Relaxed structures: Fm-3m TaC(100) on P63/mmc Lu(0001)

8 cells of TaC(100) on 7 of Lu(0001), with [01-1] along [1-100]; the film is strained by −2.8% and −3.8% in the plane and +0.9% along its normal. The learned potential PET-MAD placed the film on the substrate, for up to three pairs of terminations. DFT then relaxed up to 6 Å on each side of the interface, with the rest of the substrate held and the rest of the film rigid, and the same atoms of each slab alone.

The interface (48 C, 35 Lu and 48 Ta atoms), relaxed in r2SCAN+rVV10:
131
Lattice="0 6.0619 0 -12.2494 -3.0309 0 0 0 38.4" pbc="T T F"
Lu -10.502 -2.031 6.914
Lu -8.753 1 6.914
Lu -5.253 1 6.914
Lu -1.753 1 6.914
Lu -7.003 4.031 6.914
Lu -3.503 4.031 6.914
Lu -0.003 4.031 6.914
Lu -8.752 -1.01 9.54
Lu -5.252 -1.01 9.54
Lu -10.502 2.021 9.54
Lu -7.002 2.021 9.54
Lu -3.502 2.021 9.54
Lu -0.003 2.021 9.54
Lu -1.752 5.052 9.54
Lu -10.499 -2.021 12.254
Lu -8.75 1.01 12.254
Lu -5.25 1.01 12.254
Lu -1.75 1.01 12.254
Lu -7 4.041 12.254
Lu -3.5 4.041 12.254
Lu 0 4.041 12.254
Lu -8.808 -0.973 14.981
Lu -5.287 -0.996 14.972
Lu -6.965 2.044 14.985
Lu -3.5 2.02 14.971
Lu -0.033 2.043 14.984
Lu -10.441 2.058 14.982
Lu -1.715 5.065 14.973
Lu -3.505 3.946 17.746
Lu -10.745 -2.143 17.844
Lu -12.004 0.889 17.8
Lu -8.502 0.883 17.842
Lu -7.253 3.919 17.801
Lu -5.153 0.922 17.858
Lu -1.841 0.926 17.858
C -5.022 3.915 19.917
C -1.963 3.915 19.906
C -11.159 0.884 20.126
C -8.077 3.915 20.129
C -11.15 -2.148 20.214
C -8.087 0.882 20.212
C -5.018 0.886 20.231
C -1.968 0.886 20.231
Ta -9.619 -0.632 20.423
Ta -6.539 -0.635 20.425
Ta -3.49 -0.636 20.431
Ta -9.618 2.399 20.421
Ta -6.546 2.403 20.425
Ta -3.495 2.411 20.425
Ta -0.445 2.404 20.426
Ta -0.443 5.427 20.425
C -9.619 -0.629 22.546
C -6.555 -0.627 22.55
C -9.618 2.402 22.545
C -6.553 2.398 22.549
C -3.492 2.397 22.548
C -0.433 5.436 22.549
Ta -11.156 -2.147 22.567
C -3.494 -0.625 22.55
Ta -11.152 0.887 22.555
Ta -8.081 0.886 22.566
Ta -5.019 0.886 22.573
Ta -1.967 0.885 22.573
C -0.433 2.399 22.55
Ta -8.084 3.917 22.555
Ta -5.022 3.917 22.589
Ta -1.965 3.918 22.593
C -11.148 -2.144 24.825
Ta -9.618 -0.628 24.766
Ta -6.557 -0.627 24.766
Ta -3.493 -0.625 24.764
C -11.149 0.886 24.818
C -8.088 0.886 24.825
C -5.026 0.887 24.833
C -1.961 0.887 24.834
Ta -9.619 2.404 24.769
Ta -6.56 2.399 24.768
Ta -3.495 2.397 24.766
Ta -0.428 2.399 24.768
C -8.087 3.918 24.818
C -5.025 3.917 24.814
C -1.962 3.917 24.815
Ta -0.428 5.436 24.767
Ta -11.149 -2.144 27.049
C -9.618 -0.629 27.049
C -6.556 -0.629 27.049
C -3.493 -0.629 27.049
Ta -11.149 0.887 27.049
Ta -8.087 0.887 27.049
Ta -5.024 0.887 27.049
Ta -1.962 0.887 27.049
C -9.618 2.402 27.049
C -6.556 2.402 27.049
C -3.493 2.402 27.049
C -0.431 2.402 27.049
Ta -8.087 3.918 27.049
Ta -5.024 3.918 27.049
Ta -1.962 3.918 27.049
C -0.431 5.433 27.049
Ta -9.62 -0.627 29.241
Ta -6.557 -0.627 29.241
Ta -3.495 -0.627 29.241
Ta -9.62 2.404 29.241
Ta -6.557 2.404 29.241
Ta -3.495 2.404 29.241
Ta -0.433 2.404 29.241
Ta -0.433 5.434 29.241
C -11.152 -2.143 29.324
C -11.152 0.888 29.324
C -8.089 0.888 29.324
C -5.027 0.888 29.324
C -1.964 0.888 29.324
C -8.089 3.919 29.324
C -5.027 3.919 29.324
C -1.964 3.919 29.324
Ta -11.147 -2.139 31.405
Ta -11.147 0.891 31.405
Ta -8.085 0.891 31.405
Ta -5.022 0.891 31.405
Ta -1.96 0.891 31.405
Ta -8.085 3.922 31.405
Ta -5.022 3.922 31.405
Ta -1.96 3.922 31.405
C -9.616 -0.624 31.663
C -6.554 -0.624 31.663
C -3.492 -0.624 31.663
C -9.616 2.407 31.663
C -6.554 2.407 31.663
C -3.492 2.407 31.663
C -0.429 2.407 31.663
C -0.429 5.438 31.663

The strained slab of Fm-3m TaC(100) alone (48 C and 48 Ta atoms), relaxed in r2SCAN+rVV10:
96
Lattice="0 6.0619 0 -12.2494 -3.0309 0 0 0 25.6" pbc="T T F"
C -11.16 -2.112 7.069
C -11.16 0.919 7.069
C -8.098 0.919 7.069
C -5.036 0.919 7.069
C -1.973 0.919 7.069
C -8.098 3.95 7.069
C -5.036 3.95 7.069
C -1.973 3.95 7.069
Ta -9.629 -0.597 7.313
Ta -6.566 -0.597 7.313
Ta -3.504 -0.597 7.313
Ta -9.629 2.434 7.313
Ta -6.567 2.434 7.313
Ta -3.504 2.434 7.313
Ta -0.442 2.434 7.313
Ta -0.442 5.465 7.313
C -9.628 -0.597 9.398
C -6.566 -0.597 9.398
C -3.504 -0.597 9.398
C -9.628 2.434 9.398
C -6.566 2.434 9.398
C -3.503 2.434 9.398
C -0.441 2.434 9.398
C -0.441 5.465 9.399
Ta -11.159 -2.113 9.474
Ta -11.16 0.919 9.474
Ta -8.097 0.918 9.474
Ta -5.035 0.919 9.474
Ta -1.972 0.918 9.474
Ta -8.097 3.95 9.474
Ta -5.035 3.949 9.475
Ta -1.972 3.95 9.474
Ta -9.629 -0.6 11.631
Ta -6.567 -0.599 11.63
Ta -3.504 -0.6 11.631
Ta -9.629 2.432 11.631
Ta -6.566 2.431 11.631
Ta -3.504 2.431 11.631
Ta -0.441 2.432 11.632
Ta -0.442 5.462 11.632
C -11.16 -2.115 11.708
C -11.159 0.916 11.708
C -8.098 0.916 11.708
C -5.035 0.916 11.708
C -1.973 0.916 11.707
C -8.097 3.947 11.708
C -5.035 3.947 11.708
C -1.973 3.947 11.708
Ta -11.161 -2.113 13.927
C -9.629 -0.598 13.927
C -6.567 -0.598 13.927
C -3.505 -0.598 13.927
Ta -11.161 0.918 13.927
Ta -8.098 0.918 13.927
Ta -5.036 0.918 13.927
Ta -1.974 0.918 13.927
C -9.629 2.433 13.927
C -6.567 2.433 13.927
C -3.505 2.433 13.927
C -0.442 2.433 13.927
Ta -8.098 3.949 13.927
Ta -5.036 3.949 13.927
Ta -1.974 3.949 13.927
C -0.442 5.464 13.927
Ta -9.631 -0.596 16.119
Ta -6.569 -0.596 16.119
Ta -3.506 -0.596 16.119
Ta -9.631 2.435 16.119
Ta -6.569 2.435 16.119
Ta -3.506 2.435 16.119
Ta -0.444 2.435 16.119
Ta -0.444 5.466 16.119
C -11.163 -2.112 16.203
C -11.163 0.919 16.203
C -8.101 0.919 16.203
C -5.038 0.919 16.203
C -1.976 0.919 16.203
C -8.101 3.95 16.203
C -5.038 3.95 16.203
C -1.976 3.95 16.203
Ta -11.158 -2.108 18.284
Ta -11.158 0.923 18.284
Ta -8.096 0.923 18.284
Ta -5.034 0.923 18.284
Ta -1.971 0.923 18.284
Ta -8.096 3.954 18.284
Ta -5.034 3.954 18.284
Ta -1.971 3.953 18.284
C -9.628 -0.593 18.542
C -6.566 -0.593 18.542
C -3.503 -0.593 18.542
C -9.628 2.438 18.542
C -6.566 2.438 18.542
C -3.503 2.438 18.542
C -0.441 2.438 18.542
C -0.441 5.469 18.542
